Relaxed structures from a DFT study of an O vacancy in amorphous InGaZnO4 of low density (5.24 g/cm³)

They can include metastable forms and reference structures, such as a clean host or a free molecule. Learned potentials proposed many of the starting structures, and made any amorphous part.

A periodic cell (Ga24In24O95Zn24, charge +2), relaxed in r2SCAN:
167
Lattice="13.3354 0 0 0 13.3354 0 0 0 13.3354" pbc="T T T"
O 13.235 5.039 0.074
Ga 11.059 1.232 0.231
O 6.183 8.914 0.181
In 12.862 9.616 0.258
O 9.313 1.828 0.501
O 4.576 3.313 0.479
O 4.348 11.29 0.537
O 6.675 0.518 0.596
Ga 5.579 4.884 0.602
In 1.085 6.618 0.6
Zn 7.386 7.335 0.57
O 3.105 6.899 0.656
Ga 8.927 3.612 0.767
Zn 4.996 13.007 0.783
O 10.908 9.921 0.877
Zn 13.325 3.496 1.135
O 7.125 3.891 1.175
Zn 5.973 2.23 1.253
Ga 1.995 0.876 1.399
O 1.704 2.688 1.398
O 8.807 12.342 1.526
O 0.052 8.118 1.615
O 11.577 0.166 1.678
In 5.597 10.067 1.769
O 3.712 0.586 1.909
In 10.727 11.602 2.005
In 3.324 3.796 2.107
O 4.871 5.287 2.301
O 7.756 6.721 2.348
O 12.004 2.846 2.363
O 4.028 8.889 2.444
O 13.034 10.761 2.396
O 9.401 4.204 2.472
O 1.859 5.385 2.604
In 7.502 0.038 2.711
O 0.813 0.335 2.751
In 3.62 6.857 2.783
Ga 12.473 1.171 2.931
Zn 7.539 4.892 2.977
O 5.895 11.915 2.952
O 6.08 1.515 3.154
Ga 13.236 9.035 3.198
O 6.994 9.412 3.242
Ga 10.978 4.09 3.328
O 2.65 11.517 3.34
Ga 0.846 11.884 3.296
O 12.22 5.478 3.413
Ga 3.076 9.765 3.731
Ga 7.615 7.773 3.831
In 4.234 12.967 3.778
Ga 0.609 4.943 3.88
O 3.93 3.12 4.037
O 1.506 8.915 4.082
O 10.417 11.38 4.052
O 12.031 8.54 4.439
Ga 5.7 2.711 4.528
O 0.631 3.189 4.494
O 11.922 1.032 4.645
O 6.745 4.187 4.601
O 8.198 0.297 4.743
In 6.506 10.636 4.814
O 3.437 7.027 4.876
O 9.029 8.293 4.938
Zn 10.497 9.608 4.887
Zn 12.044 6.668 4.951
O 6.47 6.916 5.021
O 4.368 9.946 5.012
O 0.246 11.8 5.047
In 2.413 2.338 5.132
O 10.886 3.662 5.112
O 2.941 0.398 5.155
Ga 9.499 12.398 5.272
O 0.634 5.887 5.497
Zn 1.732 7.609 5.567
Zn 12.411 2.675 5.665
O 5.5 12.334 5.712
Ga 12.397 13.017 5.76
O 8.183 11.328 5.956
Ga 6.863 0.214 6.134
O 5.812 1.773 6.13
Ga 6.812 5.325 6.116
O 8.652 5.631 6.094
In 4.94 7.864 6.09
Zn 1.763 12.56 6.078
Zn 9.723 4.149 6.447
Ga 9.401 7.246 6.426
O 10.782 12.728 6.581
O 11.185 6.855 6.661
O 6.317 9.537 6.683
O 0.358 0.393 6.868
Zn 1.017 4.659 6.927
O 2.031 2.982 7.029
O 10.453 9.712 6.961
In 4.442 10.749 6.984
O 0.903 8.344 7.144
O 7.057 4.007 7.517
O 5.65 6.278 7.515
O 3.729 8.803 7.536
In 8.265 9.891 7.46
O 2.515 11.623 7.542
In 12.146 8.45 7.631
O 12.75 2.919 7.661
O 7.455 0.309 7.903
Ga 0.928 1.76 7.901
O 8.579 7.899 7.946
Zn 11.141 11.328 7.856
Zn 1.353 10.135 8.035
In 5.881 2.289 8.261
O 9.802 3.556 8.268
O 12.772 10.387 8.414
O 1.486 5.313 8.626
Zn 4.224 5.414 8.818
In 1.603 7.362 8.944
Ga 11.431 3.031 8.98
O 4.423 3.578 9.021
Ga 8.147 4.125 9.021
In 7.014 7.029 8.955
O 4.715 11.123 9.031
In 8.875 1.141 9.224
O 4.975 0.599 9.263
O 1.977 1.122 9.252
O 7.896 10.846 9.265
In 3.222 12.756 9.254
O 12.841 7.521 9.406
O 10.881 1.364 9.557
In 4.198 8.926 9.607
In 6.357 12.361 9.643
O 7.5 2.568 9.736
O 3.528 6.896 9.699
O 2.006 9.334 9.727
O 10.729 11.767 9.72
Zn 3.038 2.681 9.861
Zn 0.693 4.402 10.039
O 8.143 5.652 9.999
O 6.196 8.459 10.127
O 12.19 4.01 10.3
Zn 12.435 10.707 10.323
Ga 9.118 11.515 10.467
Zn 11.608 0.01 10.739
O 8.171 13.158 10.745
O 13.276 12.403 10.824
O 1.732 3.26 11.116
Ga 12.34 7.68 11.14
O 2.99 12.096 11.25
O 5.967 11.34 11.501
Zn 9.134 6.231 11.628
O 11.74 9.41 11.607
O 11.089 6.507 11.662
Zn 1.865 9.156 11.661
In 7.08 9.507 11.694
O 3.847 9.182 11.783
Ga 1.294 12.251 12.032
O 8.765 10.78 12.091
Ga 4.258 10.985 12.08
Zn 0.801 2.088 12.194
In 11.588 4.545 12.229
O 0.563 7.792 12.196
O 8.553 7.959 12.375
O 10.56 13.255 12.368
O 9.556 4.544 12.67
Zn 9.957 9.298 12.681
O 1.14 10.597 12.799
O 12.3 2.448 12.889
O 5.96 6.301 12.93
In 8.488 13.222 12.935
Zn 4.539 7.688 12.954
O 1.347 0.443 13.063

A periodic cell (Ga24In24O95Zn24, charge +2), relaxed in HSE06:
167
Lattice="13.3354 0 0 0 13.3354 0 0 0 13.3354" pbc="T T T"
O 13.237 5.024 0.105
Ga 11.049 1.25 0.239
O 6.186 8.923 0.201
In 12.821 9.78 0.308
O 6.623 0.568 0.543
O 9.309 1.879 0.495
O 4.567 3.347 0.482
In 1.078 6.634 0.495
O 4.387 11.297 0.522
Ga 5.554 4.919 0.61
Zn 7.377 7.33 0.583
O 3.072 6.924 0.686
Ga 8.939 3.664 0.771
Zn 4.964 13.034 0.824
O 10.857 9.999 0.859
O 7.141 3.969 1.143
Zn 6.019 2.297 1.202
Zn 0.004 3.489 1.174
Ga 1.991 0.853 1.441
O 1.719 2.664 1.412
O 0.02 8.14 1.471
O 8.709 12.408 1.483
O 11.507 0.164 1.691
In 5.59 10.074 1.775
O 3.689 0.547 1.996
In 10.575 11.644 1.982
In 3.329 3.788 2.123
O 4.849 5.302 2.305
O 12.006 2.828 2.385
O 7.756 6.748 2.371
O 13.048 10.717 2.379
O 9.419 4.229 2.475
O 4.054 8.874 2.463
In 7.449 0.083 2.714
O 0.757 0.294 2.729
O 1.891 5.349 2.652
In 3.587 6.85 2.794
Ga 12.435 1.143 2.937
Zn 7.553 4.913 2.983
O 5.862 11.951 2.955
O 6.195 1.663 3.091
Ga 13.241 8.968 3.117
Ga 10.99 4.085 3.337
O 6.981 9.445 3.253
O 2.588 11.457 3.324
Ga 0.799 11.858 3.305
O 12.25 5.45 3.428
Ga 3.055 9.717 3.729
Ga 7.61 7.805 3.842
In 4.147 12.842 3.828
Ga 0.634 4.921 3.912
O 3.942 3.114 4.042
O 1.504 8.804 4.001
O 10.374 11.387 4.018
O 12.022 8.513 4.349
Ga 5.722 2.742 4.512
O 0.661 3.173 4.528
O 6.751 4.226 4.616
O 8.179 0.293 4.732
O 11.92 1.025 4.658
In 6.481 10.665 4.811
Zn 12.065 6.669 4.945
O 3.466 7.079 4.884
O 9.037 8.301 4.932
Zn 10.52 9.604 4.854
O 4.326 10.044 4.997
O 2.881 0.38 5.146
O 10.886 3.656 5.117
O 6.498 6.939 5.053
O 0.215 11.796 5.053
In 2.451 2.34 5.156
Ga 9.479 12.396 5.261
O 0.651 5.869 5.519
Zn 1.736 7.592 5.58
Zn 12.417 2.67 5.665
O 5.492 12.356 5.72
Ga 12.379 13.015 5.776
O 8.167 11.327 5.927
Ga 6.849 0.247 6.121
O 5.799 1.798 6.11
Ga 6.837 5.335 6.138
In 4.967 7.859 6.111
Zn 1.722 12.552 6.111
O 8.668 5.649 6.166
Ga 9.414 7.275 6.427
Zn 9.738 4.155 6.459
O 11.196 6.894 6.641
O 6.308 9.553 6.647
O 10.762 12.704 6.567
O 0.323 0.367 6.909
O 10.465 9.719 6.934
O 2.033 2.965 7.04
Zn 1.008 4.644 6.969
In 4.439 10.747 6.989
O 0.913 8.336 7.157
In 8.257 9.908 7.42
O 7.068 3.997 7.526
O 5.692 6.285 7.536
O 3.77 8.809 7.529
In 12.154 8.472 7.62
O 2.519 11.618 7.551
O 12.753 2.896 7.676
O 7.446 0.384 7.882
Ga 0.932 1.743 7.905
O 8.584 7.943 7.937
Zn 11.129 11.323 7.87
Zn 1.36 10.12 8.049
In 5.903 2.285 8.263
O 9.825 3.574 8.286
O 12.773 10.393 8.42
O 1.421 5.315 8.668
Zn 4.264 5.403 8.824
Ga 11.435 3.01 8.997
O 4.44 3.561 9.021
Ga 8.163 4.128 9.018
In 7.055 7.048 8.957
In 1.563 7.347 8.996
O 4.713 11.125 9.021
O 1.999 1.104 9.239
In 8.856 1.141 9.233
O 7.908 10.945 9.165
In 3.238 12.748 9.25
O 4.988 0.59 9.266
O 12.8 7.557 9.38
O 10.854 1.345 9.547
In 4.197 8.901 9.598
In 6.344 12.35 9.645
O 3.521 6.888 9.658
O 2.023 9.316 9.72
O 10.726 11.736 9.744
O 7.515 2.581 9.75
Zn 3.075 2.644 9.886
O 8.163 5.662 9.982
Zn 0.72 4.369 10.103
O 6.211 8.473 10.104
O 12.211 3.949 10.334
Zn 12.437 10.693 10.333
Ga 9.092 11.507 10.449
O 8.16 13.155 10.757
Zn 11.574 13.327 10.751
O 13.249 12.393 10.887
O 1.773 3.22 11.147
Ga 12.389 7.651 11.139
O 3.001 12.083 11.24
O 5.984 11.302 11.474
Zn 9.17 6.217 11.618
O 11.13 6.49 11.655
Zn 1.873 9.124 11.66
O 11.833 9.373 11.673
In 7.072 9.462 11.715
O 3.861 9.183 11.774
O 0.727 7.574 11.964
O 8.777 10.66 12
Ga 1.317 12.238 12.032
Ga 4.281 10.98 12.07
Zn 0.838 2.067 12.248
In 11.618 4.538 12.238
O 8.558 7.911 12.399
O 10.508 13.295 12.377
O 9.6 4.544 12.668
Zn 9.978 9.249 12.658
O 1.147 10.571 12.781
In 8.444 0.029 12.919
O 12.324 2.431 12.923
O 5.928 6.326 12.936
Zn 4.514 7.703 12.979
O 1.4 0.409 13.088

A periodic cell (Ga24In24O95Zn24, charge +2), relaxed in r2SCAN:
167
Lattice="13.3354 0 0 0 13.3354 0 0 0 13.3354" pbc="T T T"
Ga 11.103 1.2 0.107
O 0.018 5.009 0.078
O 6.171 8.94 0.121
In 12.856 9.634 0.188
O 9.364 1.796 0.456
O 4.67 3.32 0.476
Zn 7.379 7.379 0.544
O 4.377 11.33 0.489
O 6.689 0.507 0.558
Ga 5.643 4.909 0.587
In 1.105 6.651 0.581
O 3.118 6.974 0.611
Ga 9.042 3.586 0.722
O 10.904 9.902 0.806
Zn 4.994 13.049 0.868
Zn 0.077 3.469 1.147
O 7.239 3.945 1.089
Zn 6.123 2.266 1.182
O 1.796 2.662 1.388
Ga 2.019 0.832 1.457
O 8.801 12.319 1.492
O 11.578 0.131 1.57
O 0.055 8.155 1.579
In 5.548 10.063 1.722
O 3.713 0.537 2.047
In 10.715 11.572 1.965
In 3.411 3.769 2.108
O 12.069 2.855 2.347
O 4.906 5.314 2.275
O 7.692 6.742 2.343
O 9.546 4.217 2.414
O 12.884 10.764 2.401
O 3.98 8.914 2.457
O 1.973 5.391 2.64
In 7.516 0.024 2.695
In 3.654 6.878 2.741
O 0.758 0.348 2.76
Ga 12.401 1.143 2.858
Zn 7.723 4.878 2.879
O 5.896 11.919 2.928
O 2.448 11.437 3.038
O 6.297 1.639 3.066
Ga 13.147 9.034 3.168
Ga 11.096 4.111 3.334
O 12.352 5.509 3.346
O 6.789 9.34 3.29
Ga 0.711 11.89 3.263
Ga 2.938 9.757 3.681
Ga 7.512 7.748 3.848
In 4.079 12.634 3.824
Ga 0.704 4.921 3.895
O 4.051 3.128 4.048
O 10.401 11.383 4.023
O 1.39 8.916 4.111
O 11.954 8.539 4.429
Ga 5.814 2.698 4.478
O 0.769 3.16 4.459
O 6.911 4.135 4.471
O 11.798 0.994 4.553
O 8.156 0.214 4.771
O 8.96 8.336 4.849
In 6.458 10.696 4.791
Zn 12.113 6.678 4.885
O 3.477 7.282 4.852
Zn 10.415 9.626 4.86
O 4.127 10.536 4.857
In 2.533 2.302 5.11
O 11.174 3.726 5.124
O 0.198 11.815 5.053
O 2.948 0.332 5.168
O 6.511 6.86 5.21
Ga 9.438 12.32 5.277
O 0.692 5.86 5.523
Zn 12.575 2.544 5.611
Zn 1.707 7.609 5.573
O 8.975 5.607 5.668
Ga 12.3 13.015 5.697
O 5.558 12.409 5.783
Ga 7.199 5.245 5.887
O 8.223 11.091 5.884
Zn 1.652 12.637 6.096
Ga 6.88 0.276 6.2
O 6.017 1.95 6.211
Ga 9.367 7.291 6.303
In 4.897 7.762 6.282
Zn 10.465 4.733 6.518
O 0.275 0.669 6.648
O 11.162 6.776 6.601
O 6.112 9.534 6.594
O 10.731 12.678 6.56
In 4.356 10.854 6.942
O 2.197 2.99 7.009
Zn 1.078 4.633 6.98
O 10.337 9.566 6.994
O 0.838 8.285 7.162
In 8.093 9.768 7.485
O 7.089 4.668 7.649
In 12.08 8.434 7.604
O 3.519 8.973 7.567
O 2.42 11.706 7.553
O 12.935 3.105 7.686
O 8.333 7.72 7.763
O 7.561 0.041 7.899
Ga 1.012 1.833 7.862
Zn 1.384 10.089 7.897
Zn 11.023 11.251 7.855
O 5.089 6.643 8.028
In 5.886 2.485 8.309
O 10.162 4.018 8.252
O 12.7 10.409 8.262
O 1.694 5.352 8.654
Ga 8.45 4.201 8.899
Ga 11.607 3.176 9.022
Zn 3.815 5.5 9.035
In 6.927 6.723 8.964
O 4.719 11.197 8.975
In 9.087 0.877 9.099
In 1.417 7.441 9.068
O 4.968 0.732 9.247
O 1.975 1.12 9.223
O 7.793 2.531 9.232
O 4.466 3.698 9.181
In 3.23 12.775 9.246
O 7.85 10.705 9.315
O 12.663 7.421 9.369
O 10.402 12.215 9.422
O 10.999 1.528 9.542
In 4.308 8.787 9.527
In 6.361 12.415 9.592
O 1.465 9.508 9.825
Zn 3.197 2.53 9.914
Zn 0.952 4.389 10.115
O 8.227 5.576 10.08
O 3.199 7.068 10.066
O 6.256 8.339 10.101
Zn 13.016 10.498 10.205
O 12.428 4.105 10.351
Ga 9.073 11.532 10.429
Zn 11.666 13.292 10.608
O 8.106 13.185 10.729
O 13.317 12.349 10.782
Ga 12.305 7.707 11.135
O 1.927 3.197 11.179
O 3.015 12.156 11.242
O 6.001 11.348 11.432
O 11.797 9.479 11.495
In 7.101 9.501 11.603
Zn 9.175 6.218 11.663
Zn 1.945 9.098 11.694
O 3.885 9.249 11.655
O 11.114 6.551 11.791
O 8.798 10.781 12.045
Ga 4.302 11.038 12.028
Ga 1.318 12.248 12.042
Zn 0.893 2.09 12.241
In 11.694 4.573 12.241
O 0.558 7.784 12.162
O 10.565 13.262 12.229
O 8.565 7.964 12.361
O 9.662 4.495 12.62
Zn 9.985 9.291 12.599
O 1.18 10.589 12.803
O 12.375 2.437 12.875
O 5.972 6.32 12.889
Zn 4.548 7.697 12.85
In 8.498 13.214 12.896
O 1.377 0.414 13.105

A periodic cell (Ga24In24O95Zn24, charge +2), relaxed in HSE06:
167
Lattice="13.3354 0 0 0 13.3354 0 0 0 13.3354" pbc="T T T"
Ga 11.11 1.216 0.113
O 0.017 5.001 0.102
O 6.164 8.939 0.139
In 12.809 9.791 0.236
O 9.373 1.834 0.448
O 6.654 0.54 0.538
O 4.662 3.341 0.506
In 1.094 6.673 0.466
O 4.4 11.305 0.452
Ga 5.633 4.922 0.621
O 3.082 6.996 0.649
Zn 7.372 7.373 0.567
Ga 9.05 3.619 0.729
O 10.852 9.98 0.806
Zn 4.976 13.035 0.843
O 7.247 3.973 1.093
Zn 6.129 2.294 1.186
Zn 0.095 3.464 1.168
O 1.811 2.648 1.408
O 0.03 8.179 1.442
Ga 2.021 0.822 1.461
O 8.745 12.385 1.472
O 11.544 0.136 1.58
In 5.532 10.059 1.728
O 3.705 0.497 2.047
In 10.623 11.62 1.96
In 3.412 3.772 2.136
O 4.885 5.333 2.292
O 12.073 2.843 2.354
O 9.562 4.231 2.415
O 7.694 6.758 2.373
O 12.896 10.74 2.371
O 4.002 8.896 2.492
In 7.464 0.036 2.707
O 0.734 0.316 2.722
O 2.008 5.354 2.705
In 3.617 6.871 2.769
Ga 12.396 1.133 2.861
Zn 7.748 4.892 2.897
O 5.867 11.926 2.924
O 2.433 11.403 3.042
O 6.317 1.681 3.072
Ga 13.162 8.986 3.085
Ga 11.108 4.106 3.337
O 6.788 9.372 3.293
Ga 0.7 11.87 3.252
O 12.373 5.489 3.354
Ga 2.934 9.735 3.692
In 4.046 12.614 3.821
Ga 0.715 4.905 3.924
Ga 7.507 7.78 3.86
O 1.396 8.829 4.035
O 10.358 11.385 3.996
O 4.055 3.112 4.061
O 11.951 8.516 4.329
Ga 5.823 2.72 4.494
O 0.773 3.145 4.48
O 6.917 4.158 4.492
O 11.811 0.992 4.557
O 8.147 0.222 4.765
O 8.954 8.374 4.847
Zn 10.449 9.62 4.82
In 6.436 10.714 4.789
Zn 12.123 6.682 4.873
O 3.485 7.3 4.887
O 4.097 10.547 4.872
O 0.182 11.811 5.031
O 2.91 0.326 5.135
In 2.54 2.298 5.119
O 11.16 3.729 5.126
O 6.517 6.887 5.227
Ga 9.426 12.322 5.267
O 0.69 5.848 5.539
Zn 12.561 2.548 5.614
Zn 1.697 7.598 5.589
O 8.996 5.655 5.655
Ga 12.305 13.014 5.699
O 5.546 12.424 5.761
Ga 7.23 5.283 5.886
O 8.182 11.142 5.894
Zn 1.642 12.617 6.095
Ga 6.87 0.281 6.191
O 6.017 1.962 6.22
Ga 9.389 7.338 6.294
In 4.906 7.771 6.3
Zn 10.464 4.758 6.515
O 10.73 12.66 6.533
O 11.176 6.812 6.584
O 6.106 9.545 6.569
O 0.268 0.628 6.674
In 4.358 10.856 6.947
O 2.184 2.972 7.002
Zn 1.068 4.617 7.001
O 10.35 9.573 6.958
O 0.846 8.268 7.193
In 8.082 9.794 7.457
O 2.41 11.682 7.544
In 12.085 8.451 7.611
O 3.564 8.992 7.612
O 12.929 3.072 7.686
O 7.142 4.756 7.656
O 8.351 7.765 7.751
O 7.487 0.152 7.929
Ga 1.013 1.812 7.856
Zn 1.404 10.059 7.927
Zn 11.012 11.258 7.858
O 5.107 6.705 8.084
In 5.909 2.453 8.327
O 10.185 4.042 8.259
O 12.68 10.406 8.282
O 1.665 5.337 8.671
Ga 8.474 4.231 8.902
O 4.739 11.334 8.913
Ga 11.614 3.173 9.027
Zn 3.818 5.463 9.022
In 6.982 6.741 8.95
In 9.062 0.901 9.123
O 4.482 3.68 9.136
In 1.362 7.401 9.139
O 1.972 1.095 9.207
O 7.803 2.573 9.24
O 7.827 10.8 9.223
In 3.215 12.772 9.232
O 4.915 0.819 9.369
O 12.607 7.432 9.358
O 10.367 12.232 9.419
O 10.969 1.539 9.545
In 4.342 8.629 9.521
In 6.341 12.459 9.61
O 1.433 9.479 9.828
Zn 3.313 2.424 9.954
Zn 1.008 4.328 10.143
O 8.26 5.602 10.079
O 3.176 7.003 10.061
O 6.305 8.346 10.097
Zn 13.017 10.482 10.217
O 12.467 4.057 10.367
Ga 9.025 11.539 10.403
Zn 11.632 13.284 10.614
O 13.282 12.33 10.831
O 8.086 13.204 10.751
Ga 12.337 7.676 11.147
O 2.002 3.132 11.177
O 3.008 12.11 11.215
O 6.001 11.312 11.399
O 3.894 9.21 11.623
O 11.865 9.434 11.579
In 7.096 9.472 11.637
Zn 9.205 6.211 11.678
Zn 1.942 9.078 11.681
O 11.146 6.529 11.803
O 0.698 7.575 11.93
O 8.807 10.693 11.961
Ga 4.309 11 11.992
Ga 1.331 12.231 12.032
Zn 0.928 2.069 12.248
In 11.723 4.56 12.237
O 10.532 13.294 12.242
O 8.57 7.933 12.403
O 9.701 4.486 12.625
Zn 9.994 9.261 12.599
O 1.178 10.564 12.787
O 12.406 2.421 12.888
O 5.951 6.322 12.916
Zn 4.529 7.688 12.884
In 8.479 13.332 12.9
O 1.417 0.387 13.101

A periodic cell (Ga24In24O95Zn24), relaxed in r2SCAN:
167
Lattice="13.3354 0 0 0 13.3354 0 0 0 13.3354" pbc="T T T"
Ga 11.066 1.23 0.127
O 4.577 3.419 0.135
O 6.455 9.106 0.275
In 12.887 9.738 0.289
O 9.316 1.808 0.381
Ga 5.58 4.904 0.629
Zn 7.28 7.39 0.585
O 4.296 11.185 0.559
O 6.633 0.563 0.671
Ga 8.871 3.567 0.716
In 1.014 6.709 0.733
Zn 5.081 12.839 0.701
O 10.928 9.965 0.909
Zn 13.257 3.399 0.971
Ga 2.054 1.052 1.147
O 7.043 3.75 1.132
O 1.74 2.85 1.151
Zn 5.555 2.193 1.32
O 11.582 0.199 1.619
O 3.776 0.658 1.641
O 8.79 12.422 1.576
O 0.089 8.275 1.683
In 5.456 9.897 1.813
In 10.711 11.66 2.008
O 12.02 2.842 2.271
O 7.747 6.685 2.342
O 9.386 4.184 2.391
O 5.154 5.317 2.372
O 3.842 8.661 2.423
O 0.896 0.386 2.487
O 13.074 10.852 2.452
O 1.809 5.862 2.593
In 7.386 0.058 2.736
Ga 12.556 1.182 2.837
Zn 7.402 4.822 2.868
In 3.75 6.603 3.02
O 5.839 11.865 2.958
Ga 10.989 4.131 3.23
O 5.8 1.449 3.31
O 12.285 5.512 3.299
Ga 13.259 9.147 3.296
O 6.8 9.245 3.348
O 2.72 11.503 3.255
Ga 0.945 12.006 3.254
In 4.191 13.085 3.631
Ga 3.057 9.723 3.732
Ga 0.709 5.04 3.81
Ga 7.584 7.663 3.87
O 10.418 11.331 4.026
O 1.484 8.993 4.26
O 0.973 3.304 4.369
O 6.803 3.98 4.537
O 12.03 8.572 4.489
O 12.177 1.091 4.596
Ga 5.504 2.699 4.734
O 8.144 0.176 4.761
In 6.479 10.628 4.824
Zn 12.1 6.672 4.891
O 9.045 8.191 4.903
Zn 10.43 9.572 4.902
O 2.93 0.592 5.004
O 11.04 3.65 4.96
O 4.368 9.903 4.985
O 0.403 11.983 5.025
O 3.491 6.937 5.056
In 2.857 2.707 5.188
O 6.589 6.752 5.225
Ga 9.488 12.314 5.265
Zn 12.691 2.805 5.467
O 0.624 5.906 5.499
Zn 1.749 7.571 5.643
O 5.546 12.315 5.812
Ga 12.488 13.105 5.794
Ga 7.206 5.096 5.942
O 9 5.426 5.923
O 8.288 11.07 5.871
Zn 1.867 12.817 6.12
Ga 6.9 0.181 6.247
O 6.065 1.836 6.348
In 4.985 7.758 6.263
Ga 9.402 7.137 6.384
O 10.837 12.686 6.496
Zn 10.592 4.454 6.612
O 11.217 6.77 6.654
O 6.283 9.483 6.71
In 4.422 10.725 6.941
Zn 0.847 4.64 7.026
O 10.438 9.607 7.023
O 0.328 0.391 7.079
O 1.906 2.927 7.061
O 0.906 8.274 7.242
O 12.491 3.572 7.319
In 8.239 9.765 7.509
O 2.562 11.673 7.511
O 3.631 8.837 7.569
O 7.005 4.437 7.666
In 12.154 8.4 7.654
Zn 11.159 11.288 7.793
O 8.45 7.715 7.854
O 7.74 13.293 7.886
O 5.205 6.533 7.972
Zn 1.408 10.133 7.99
Ga 1.037 1.688 8.139
O 9.997 3.718 8.316
In 5.881 2.462 8.368
O 12.8 10.372 8.37
O 1.722 5.346 8.666
Ga 11.689 3.119 9.021
Ga 8.367 4.193 8.959
Zn 3.91 5.461 8.973
In 6.938 6.843 9.017
O 4.844 11.059 8.993
In 8.962 1.093 9.146
In 1.546 7.387 9.121
O 5.204 0.577 9.232
O 2.345 1.032 9.292
O 4.463 3.659 9.252
In 3.453 12.673 9.257
O 7.995 10.671 9.381
O 10.9 1.468 9.538
O 7.626 2.594 9.534
O 12.796 7.539 9.504
O 0.094 2.323 9.602
In 4.236 8.88 9.585
O 10.763 11.819 9.646
In 6.509 12.291 9.611
O 2.001 9.374 9.745
Zn 3.175 2.578 10.006
Zn 0.749 4.317 10.005
O 8.217 5.632 10.079
O 12.175 4.474 10.239
O 3.427 6.911 10.226
O 6.195 8.374 10.198
Zn 12.471 10.756 10.271
Ga 9.22 11.508 10.51
Zn 11.646 0.078 10.639
O 8.233 13.148 10.733
O 13.323 12.456 10.753
Ga 12.322 7.77 11.244
O 3.076 12.017 11.234
O 1.952 3.375 11.312
Zn 0.53 1.91 11.547
O 5.994 11.349 11.512
O 11.743 9.527 11.608
Zn 9.153 6.253 11.696
Zn 1.881 9.239 11.688
In 7.129 9.512 11.69
O 3.859 9.118 11.786
Ga 1.367 12.303 11.946
O 11.099 6.671 11.955
Zn 4.236 7.096 12.126
O 8.812 10.83 12.142
Ga 4.311 10.888 12.096
In 11.616 4.642 12.209
O 0.541 7.938 12.314
O 10.597 13.214 12.302
O 8.568 7.974 12.382
O 12.271 2.452 12.712
O 9.579 4.54 12.668
Zn 9.957 9.298 12.742
O 1.412 0.602 12.786
O 1.163 10.703 12.808
O 5.887 6.319 12.881
In 8.492 13.21 12.946
In 2.658 4.124 13.137
O 0.095 5.001 13.286
O 2.919 6.165 13.304
